Relaxed structures: Pm-3m Sc3InN(100) on P-6m2 WC(10-10)

2 cells of Sc3InN(100) on 5 of WC(10-10), with [01-1] along [1-21-6]; the film is strained by +3.1% and +0.6% in the plane and −1.0% along its normal. The learned potential PET-MAD placed the film on the substrate, for up to three pairs of terminations. DFT then relaxed up to 6 Å on each side of the interface, with the rest of the substrate held and the rest of the film rigid, and the same atoms of each slab alone.

The interface (25 C, 6 In, 6 N, 18 Sc and 25 W atoms), relaxed in r2SCAN+rVV10:
80
Lattice="-5.6658 2.9049 0 -2.8329 -5.8098 0 0 0 38.4" pbc="T T F"
W -5.668 -2.905 7.161
W -2.835 -2.905 7.161
W -5.668 0 7.161
W -2.835 0 7.161
W -0.002 0 7.161
C -4.253 -4.358 7.888
C -7.086 -1.453 7.888
C -4.253 -1.453 7.888
C -1.42 -1.453 7.888
C -4.253 1.452 7.888
W -2.834 -4.357 9.592
W -5.667 -1.452 9.592
W -2.834 -1.452 9.592
W -5.667 1.452 9.592
W -2.834 1.452 9.592
C -7.087 -2.905 10.448
C -4.254 -2.905 10.448
C -1.421 -2.905 10.448
C -4.254 0 10.448
C -1.421 0 10.448
W -5.666 -2.905 12.123
W -2.833 -2.905 12.123
W -5.666 0 12.123
W -2.833 0 12.123
W 0 0 12.123
C -4.249 -4.357 12.961
C -7.082 -1.452 12.961
C -4.249 -1.452 12.961
C -1.416 -1.452 12.961
C -4.249 1.452 12.961
W -5.664 -4.355 14.638
W -2.832 -4.362 14.64
W -5.667 -1.456 14.637
W -2.832 -1.454 14.636
W -5.666 1.456 14.645
C -7.09 -2.908 15.515
C -4.242 -2.905 15.465
C -1.42 -2.911 15.475
C -4.244 0.006 15.46
C -1.412 -0.004 15.477
W -5.66 -0.021 17.114
W -2.834 0.015 17.143
W -5.665 -2.904 17.16
W -2.839 -2.917 17.166
W -0.014 -0.011 17.194
C -4.279 -4.349 17.849
C -4.192 -1.429 17.81
C -7.056 -1.455 17.994
C -1.45 -1.513 17.977
C -4.265 1.473 18.052
Sc -5.793 0.602 19.812
Sc -2.936 -1.124 19.852
Sc -4.121 -4.052 20.031
Sc -6.951 -2.597 19.972
N -4.912 -2.027 20.367
N -0.562 -0.281 20.356
In -2.048 -3.263 22.357
Sc -4.891 -1.806 22.362
Sc -0.665 -0.388 22.369
In -3.486 1.051 22.369
Sc -4.189 -4.008 24.595
Sc -7.021 -2.555 24.595
N -4.897 -1.829 24.595
Sc -2.772 -1.103 24.595
N -0.648 -0.376 24.595
Sc -5.605 0.35 24.595
In -2.062 -3.284 26.75
In -3.478 1.074 26.75
Sc -4.895 -1.827 26.788
Sc -0.646 -0.375 26.788
Sc -4.186 -4.01 28.981
Sc -7.02 -2.556 28.982
N -4.898 -1.833 28.977
Sc -2.771 -1.104 28.982
N -0.648 -0.38 28.977
Sc -5.603 0.347 28.981
In -2.064 -3.283 31.02
In -3.48 1.074 31.02
Sc -4.896 -1.828 31.119
Sc -0.647 -0.376 31.119

The strained slab of Pm-3m Sc3InN(100) alone (6 In, 6 N and 18 Sc atoms), relaxed in r2SCAN+rVV10:
30
Lattice="-5.6658 2.9049 0 -2.8329 -5.8098 0 0 0 24" pbc="T T F"
Sc -4.014 -3.98 6.541
Sc -6.843 -2.53 6.516
Sc -2.595 -1.079 6.515
Sc -5.431 0.38 6.541
N -4.717 -1.811 6.605
N -0.469 -0.357 6.605
In -1.883 -3.255 8.738
In -3.299 1.101 8.738
Sc -4.718 -1.798 8.77
Sc -0.468 -0.346 8.771
Sc -4.011 -3.979 10.961
Sc -6.843 -2.526 10.961
N -4.719 -1.8 10.961
Sc -2.594 -1.074 10.961
N -0.47 -0.348 10.961
Sc -5.427 0.379 10.961
In -1.884 -3.255 13.116
In -3.3 1.102 13.116
Sc -4.717 -1.799 13.154
Sc -0.468 -0.346 13.154
Sc -4.008 -3.981 15.347
Sc -6.842 -2.528 15.348
N -4.72 -1.804 15.344
Sc -2.593 -1.075 15.348
N -0.47 -0.351 15.344
Sc -5.425 0.376 15.347
In -1.886 -3.254 17.386
In -3.302 1.103 17.386
Sc -4.718 -1.799 17.485
Sc -0.469 -0.347 17.485

The interface (25 C, 6 In, 6 N, 18 Sc and 25 W atoms), relaxed in r2SCAN+rVV10:
80
Lattice="-5.6658 2.9049 0 -2.8329 -5.8098 0 0 0 38.4" pbc="T T F"
W -5.668 -2.905 7.297
W -2.835 -2.905 7.297
W -5.668 0 7.297
W -2.835 0 7.297
W -0.002 0 7.297
C -4.253 -4.358 8.023
C -7.086 -1.453 8.023
C -4.253 -1.453 8.023
C -1.42 -1.453 8.023
C -4.253 1.452 8.023
W -2.834 -4.357 9.728
W -5.667 -1.452 9.728
W -2.834 -1.452 9.728
W -5.667 1.452 9.728
W -2.834 1.452 9.728
C -7.087 -2.905 10.584
C -4.254 -2.905 10.584
C -1.421 -2.905 10.584
C -4.254 0 10.584
C -1.421 0 10.584
W -5.666 -2.905 12.258
W -2.833 -2.905 12.258
W -5.666 0 12.258
W -2.833 0 12.258
W 0 0 12.258
C -4.249 -4.357 13.097
C -7.082 -1.452 13.097
C -4.249 -1.452 13.097
C -1.416 -1.452 13.097
C -4.249 1.452 13.097
W -2.833 -4.356 14.777
W -5.664 -1.447 14.769
W -2.828 -1.449 14.778
W -5.666 1.453 14.777
W -2.832 1.453 14.77
C -7.094 -2.903 15.59
C -4.236 -2.899 15.596
C -1.416 -2.905 15.619
C -4.244 0.005 15.617
C -1.415 0.007 15.63
W -5.662 -2.889 17.233
W -2.829 -2.904 17.297
W -5.662 0.011 17.306
W -2.831 0.009 17.319
W -5.662 2.901 17.312
C -7.079 -1.472 18.01
C -4.271 -1.45 18.028
C -1.413 -1.46 17.98
C -4.208 1.481 18.019
C -4.273 -4.321 18.076
Sc -5.81 -3.381 19.945
In -2.934 -4.614 20.14
Sc -1.515 -1.762 20.099
In -4.354 -0.364 20.172
N -5.784 -3.252 22.284
Sc -3.652 -2.551 22.306
N -1.511 -1.782 22.336
Sc -6.47 -1.071 22.304
Sc -2.256 0.374 22.315
Sc -5.074 1.846 22.311
In -2.94 -4.695 24.499
Sc -5.778 -3.246 24.485
Sc -1.527 -1.798 24.501
In -4.36 -0.347 24.501
N -5.776 -3.246 26.698
Sc -3.651 -2.52 26.698
N -1.526 -1.794 26.698
Sc -6.484 -1.068 26.698
Sc -2.234 0.385 26.698
Sc -5.067 1.837 26.698
In -2.938 -4.701 28.917
Sc -5.773 -3.244 28.889
Sc -1.524 -1.792 28.889
In -4.354 -0.344 28.917
N -5.775 -3.253 31.054
Sc -3.652 -2.525 31.141
N -1.525 -1.801 31.054
Sc -6.487 -1.071 31.12
Sc -2.237 0.382 31.12
Sc -5.068 1.832 31.141

The strained slab of Pm-3m Sc3InN(100) alone (6 In, 6 N and 18 Sc atoms), relaxed in r2SCAN+rVV10:
30
Lattice="-5.6658 2.9049 0 -2.8329 -5.8098 0 0 0 24" pbc="T T F"
Sc -5.761 -3.212 6.471
Sc -1.512 -1.76 6.471
In -2.928 -4.665 6.575
In -4.345 -0.307 6.575
N -5.761 -3.212 8.623
Sc -3.637 -2.486 8.609
N -1.512 -1.76 8.623
Sc -6.469 -1.033 8.614
Sc -2.22 0.419 8.614
Sc -5.053 1.871 8.609
Sc -5.761 -3.211 10.83
Sc -1.512 -1.759 10.83
In -2.929 -4.665 10.852
In -4.345 -0.307 10.852
N -5.762 -3.211 13.041
Sc -3.637 -2.485 13.041
N -1.512 -1.759 13.041
Sc -6.47 -1.033 13.041
Sc -2.22 0.42 13.041
Sc -5.053 1.872 13.041
Sc -5.759 -3.209 15.231
Sc -1.51 -1.757 15.231
In -2.924 -4.666 15.26
In -4.34 -0.309 15.26
N -5.761 -3.218 17.396
N -1.511 -1.766 17.396
Sc -3.638 -2.49 17.484
Sc -6.473 -1.036 17.463
Sc -2.223 0.417 17.463
Sc -5.054 1.867 17.484
